Relaxed crystal structures

VWN3 (P-6m2), relaxed in r2SCAN:
{"group": "P-6m2", "cell": {"a": 3.06, "c": 6.396}, "sites": [["V", "1a", 0, 0, 0], ["W", "1d", "1/3", "2/3", 0.5], ["N", "1e", "2/3", "1/3", 0], ["N", "2g", 0, 0, 0.3155]]}

VWN3 (Cmcm), relaxed in r2SCAN:
{"group": "Cmcm", "cell": {"a": 8.493, "b": 4.936, "c": 9.797}, "sites": [["W", "4a", 0, 0, 0], ["W", "4c", 0, 0.3573, 0.25], ["V", "8g", 0.1767, 0.8276, 0.25], ["N", "8f", 0, 0.6844, 0.1277], ["N", "16h", 0.1612, 0.1603, 0.1278]]}

VWN3 (P63mc), relaxed in r2SCAN:
{"group": "P6_3mc", "cell": {"a": 2.863, "c": 15.303}, "sites": [["V", "2b", "1/3", "2/3", 0.34], ["W", "2b", "1/3", "2/3", 0.1529], ["N", "2b", "2/3", "1/3", 0.2448], ["N", "2b", "2/3", "1/3", 0.3997], ["N", "2b", "2/3", "1/3", 0.0795]]}

VWN3 (P21212), relaxed in r2SCAN:
{"group": "P2_12_12", "cell": {"a": 8.475, "b": 10.062, "c": 4.902}, "sites": [["V", "4c", 0.1659, 0.0143, 0.2632], ["V", "4c", 0.1674, 0.4818, 0.2495], ["W", "2a", 0, 0, 0.7511], ["W", "2b", 0, 0.5, 0.7387], ["W", "4c", 0.1668, 0.7488, 0.2161], ["N", "4c", 0.0066, 0.8792, 0.0993], ["N", "4c", 0.0139, 0.6192, 0.406], ["N", "4c", 0.1634, 0.8803, 0.5686], ["N", "4c", 0.1643, 0.6201, 0.9245], ["N", "4c", 0.1717, 0.3782, 0.89], ["N", "4c", 0.1773, 0.1186, 0.5986]]}

VWN3 (P3m1), relaxed in r2SCAN:
{"group": "P3m1", "cell": {"a": 2.837, "c": 6.555}, "sites": [["V", "1b", "1/3", "2/3", 0.195], ["W", "1b", "1/3", "2/3", 0.7796], ["N", "1a", 0, 0, -0.0134], ["N", "1a", 0, 0, 0.3725], ["N", "1a", 0, 0, 0.5841]]}

VWN3 (P3m1), relaxed in r2SCAN:
{"group": "P3m1", "cell": {"a": 2.841, "c": 104.595}, "sites": [["V", "1b", "1/3", "2/3", 0.0117], ["V", "1b", "1/3", "2/3", 0.0364], ["V", "1b", "1/3", "2/3", 0.0614], ["V", "1b", "1/3", "2/3", 0.0864], ["V", "1b", "1/3", "2/3", 0.1113], ["V", "1b", "1/3", "2/3", 0.1362], ["V", "1b", "1/3", "2/3", 0.1612], ["V", "1b", "1/3", "2/3", 0.1861], ["V", "1b", "1/3", "2/3", 0.211], ["V", "1b", "1/3", "2/3", 0.236], ["V", "1b", "1/3", "2/3", 0.2609], ["V", "1b", "1/3", "2/3", 0.2858], ["V", "1b", "1/3", "2/3", 0.3108], ["V", "1b", "1/3", "2/3", 0.3357], ["V", "1b", "1/3", "2/3", 0.3606], ["V", "1b", "1/3", "2/3", 0.3854], ["N", "1a", 0, 0, 0.0006], ["N", "1a", 0, 0, 0.0242], ["N", "1a", 0, 0, 0.049], ["N", "1a", 0, 0, 0.0739], ["N", "1a", 0, 0, 0.0988], ["N", "1a", 0, 0, 0.1238], ["N", "1a", 0, 0, 0.1487], ["N", "1a", 0, 0, 0.1736], ["N", "1a", 0, 0, 0.1986], ["N", "1a", 0, 0, 0.2235], ["N", "1a", 0, 0, 0.2484], ["N", "1a", 0, 0, 0.2734], ["N", "1a", 0, 0, 0.2983], ["N", "1a", 0, 0, 0.3233], ["N", "1a", 0, 0, 0.3482], ["N", "1a", 0, 0, 0.3733], ["N", "1a", 0, 0, 0.3984], ["W", "1b", "1/3", "2/3", 0.4116], ["W", "1b", "1/3", "2/3", 0.4492], ["W", "1b", "1/3", "2/3", 0.4868], ["W", "1b", "1/3", "2/3", 0.5243], ["W", "1b", "1/3", "2/3", 0.5619], ["W", "1b", "1/3", "2/3", 0.5995], ["W", "1b", "1/3", "2/3", 0.6371], ["W", "1b", "1/3", "2/3", 0.6746], ["W", "1b", "1/3", "2/3", 0.7122], ["W", "1b", "1/3", "2/3", 0.7498], ["W", "1b", "1/3", "2/3", 0.7873], ["W", "1b", "1/3", "2/3", 0.8249], ["W", "1b", "1/3", "2/3", 0.8625], ["W", "1b", "1/3", "2/3", 0.9001], ["W", "1b", "1/3", "2/3", 0.9376], ["W", "1b", "1/3", "2/3", 0.9752], ["N", "1a", 0, 0, 0.4237], ["N", "1a", 0, 0, 0.4613], ["N", "1a", 0, 0, 0.4988], ["N", "1a", 0, 0, 0.5364], ["N", "1a", 0, 0, 0.574], ["N", "1a", 0, 0, 0.6115], ["N", "1a", 0, 0, 0.6491], ["N", "1a", 0, 0, 0.6867], ["N", "1a", 0, 0, 0.7243], ["N", "1a", 0, 0, 0.7618], ["N", "1a", 0, 0, 0.7994], ["N", "1a", 0, 0, 0.837], ["N", "1a", 0, 0, 0.8745], ["N", "1a", 0, 0, 0.9121], ["N", "1a", 0, 0, 0.9497], ["N", "1a", 0, 0, 0.9874], ["N", "1a", 0, 0, 0.4371], ["N", "1a", 0, 0, 0.4747], ["N", "1a", 0, 0, 0.5123], ["N", "1a", 0, 0, 0.5499], ["N", "1a", 0, 0, 0.5874], ["N", "1a", 0, 0, 0.625], ["N", "1a", 0, 0, 0.6626], ["N", "1a", 0, 0, 0.7001], ["N", "1a", 0, 0, 0.7377], ["N", "1a", 0, 0, 0.7753], ["N", "1a", 0, 0, 0.8129], ["N", "1a", 0, 0, 0.8504], ["N", "1a", 0, 0, 0.888], ["N", "1a", 0, 0, 0.9256], ["N", "1a", 0, 0, 0.9631]]}

VWN3 (Fddd), relaxed in r2SCAN:
{"group": "Fddd", "origin": 2, "cell": {"a": 5.975, "b": 7.993, "c": 17.235}, "sites": [["V", "16g", 0.125, 0.125, 0.03], ["W", "16g", 0.125, 0.125, 0.8617], ["N", "16e", 0.9005, 0.125, 0.125], ["N", "32h", 0.6171, 0.3732, 0.0425]]}

VWN3 (Fddd), relaxed in r2SCAN:
{"group": "Fddd", "origin": 2, "cell": {"a": 5.817, "b": 8.172, "c": 17.425}, "sites": [["W", "16g", 0.125, 0.125, 0.0344], ["V", "16g", 0.125, 0.125, 0.8617], ["N", "16e", 0.8949, 0.125, 0.125], ["N", "32h", 0.6225, 0.3697, 0.0456]]}

VWN3 (C2/c), relaxed in r2SCAN:
{"group": "C2/c", "cell": {"a": 5.003, "b": 8.577, "c": 4.978, "beta": 107.78}, "sites": [["V", "4e", 0, 0.4335, 0.25], ["W", "4e", 0, 0.7751, 0.25], ["N", "4d", 0.25, 0.25, 0.5], ["N", "8f", 0.2403, 0.5837, 0.4913]]}

VWN3 (Pca21), relaxed in r2SCAN:
{"group": "Pca2_1", "cell": {"a": 5.674, "b": 7.297, "c": 4.907}, "sites": [["V", "4a", 0.1285, -0.0062, 0.333], ["W", "4a", 0.0615, 0.3411, 0.6958], ["N", "4a", 0.1281, 0.1682, -0.0047], ["N", "4a", 0.6202, 0.1648, -0.0007], ["N", "4a", 0.1336, 0.4872, 0.3353]]}

VWN3 (Pca21), relaxed in r2SCAN:
{"group": "Pca2_1", "cell": {"a": 5.687, "b": 13.733, "c": 4.928}, "sites": [["V", "4a", 0.1274, -0.003, 0.333], ["N", "4a", 0.1301, 0.0889, -0.007], ["N", "4a", 0.6226, 0.0886, -0.004], ["W", "4a", 0.0795, 0.1783, 0.6686], ["N", "4a", 0.1352, 0.2685, 0.3387], ["N", "4a", 0.6209, 0.2699, 0.3386], ["V", "4a", 0.1283, 0.3615, 0.0033], ["W", "4a", 0.6242, 0.359, -0.0077], ["N", "4a", 0.1279, 0.4494, 0.3304], ["N", "4a", 0.6195, 0.45, 0.3307]]}

VWN3 (Pca21), relaxed in r2SCAN+rVV10:
{"group": "Pca2_1", "cell": {"a": 5.673, "b": 13.709, "c": 4.915}, "sites": [["V", "4a", 0.1273, -0.003, 0.333], ["N", "4a", 0.1297, 0.089, -0.0058], ["N", "4a", 0.6235, 0.0888, -0.0046], ["W", "4a", 0.0802, 0.1782, 0.6683], ["N", "4a", 0.1348, 0.2682, 0.3376], ["N", "4a", 0.6213, 0.2696, 0.3395], ["V", "4a", 0.1283, 0.3613, 0.0033], ["W", "4a", 0.6242, 0.3588, -0.0071], ["N", "4a", 0.128, 0.4493, 0.3305], ["N", "4a", 0.6194, 0.4499, 0.3312]]}

VWN3 (Pca21), relaxed in r2SCAN+rVV10:
{"group": "Pca2_1", "cell": {"a": 5.754, "b": 7.186, "c": 4.935}, "sites": [["W", "4a", 0.1288, -0.0051, 0.333], ["V", "4a", 0.0572, 0.363, 0.7134], ["N", "4a", 0.126, 0.175, -0.0079], ["N", "4a", 0.6109, 0.1761, 0.003], ["N", "4a", 0.1362, 0.491, 0.3451]]}

VWN3 (Pmc21), relaxed in r2SCAN+rVV10:
{"group": "Pmc2_1", "cell": {"a": 13.61, "b": 5.712, "c": 4.947}, "sites": [["V", "2a", 0, 0.8771, 0.333], ["V", "2a", 0, 0.3775, 0.3665], ["N", "4c", 0.0895, 0.8848, 0.0002], ["N", "4c", 0.0864, 0.3737, 0.0227], ["V", "4c", 0.1666, 0.8328, 0.6706], ["N", "4c", 0.2624, 0.8808, 0.3578], ["N", "4c", 0.2636, 0.365, 0.3457], ["W", "4c", 0.3567, 0.8751, 0.0209], ["W", "4c", 0.354, 0.3772, 0.012], ["N", "4c", 0.4486, 0.8739, 0.3536], ["N", "4c", 0.4483, 0.3741, 0.3463]]}

VWN3 (R-3), relaxed in r2SCAN+rVV10:
{"group": "R-3", "cell": {"a": 5.01, "c": 13.916}, "sites": [["V", "6c", 0, 0, 0.3476], ["W", "6c", 0, 0, 0.1511], ["N", "18f", 0.3192, -0.0027, 0.2518]]}

VWN3 (Pmc21), relaxed in r2SCAN:
{"group": "Pmc2_1", "cell": {"a": 13.641, "b": 5.726, "c": 4.959}, "sites": [["V", "2a", 0, 0.8774, 0.333], ["V", "2a", 0, 0.3771, 0.3676], ["N", "4c", 0.0895, 0.8856, -0.0007], ["N", "4c", 0.0862, 0.3734, 0.024], ["V", "4c", 0.1668, 0.8313, 0.6704], ["N", "4c", 0.263, 0.8808, 0.3601], ["N", "4c", 0.2642, 0.3643, 0.3468], ["W", "4c", 0.357, 0.8752, 0.0227], ["W", "4c", 0.3543, 0.3772, 0.0136], ["N", "4c", 0.4487, 0.8738, 0.3553], ["N", "4c", 0.4484, 0.3739, 0.3479]]}

VWN3 (Pmc21), relaxed in r2SCAN:
{"group": "Pmc2_1", "cell": {"a": 13.537, "b": 5.805, "c": 5.037}, "sites": [["V", "2a", 0, 0.8772, 0.333], ["V", "2a", 0, 0.3758, 0.3694], ["N", "4c", 0.0895, 0.8883, -0.005], ["N", "4c", 0.0865, 0.3716, 0.0254], ["V", "4c", 0.1673, 0.8315, 0.6675], ["N", "4c", 0.2696, 0.8851, 0.3823], ["N", "4c", 0.2584, 0.3558, 0.3659], ["W", "4c", 0.3552, 0.849, 0.0635], ["W", "4c", 0.3516, 0.4022, 0.037], ["N", "4c", 0.4456, 0.8745, 0.7211], ["N", "4c", 0.4502, 0.3785, 0.7288]]}

VWN3 (P21/c), relaxed in r2SCAN:
{"group": "P2_1/c", "cell": {"a": 13.505, "b": 5.775, "c": 5.001, "beta": 90.28}, "sites": [["V", "4e", 0.0055, 0.1464, 0.2849], ["V", "4e", 0.1611, 0.5936, 0.5877], ["W", "4e", 0.3518, 0.1251, 0.5802], ["W", "4e", 0.3584, 0.6269, 0.5822], ["N", "4e", 0.0835, 0.1224, 0.9299], ["N", "4e", 0.086, 0.6306, 0.9095], ["N", "4e", 0.2632, 0.1147, 0.2398], ["N", "4e", 0.2634, 0.6295, 0.2517], ["N", "4e", 0.4472, 0.1254, 0.2518], ["N", "4e", 0.4496, 0.6231, 0.2471]]}
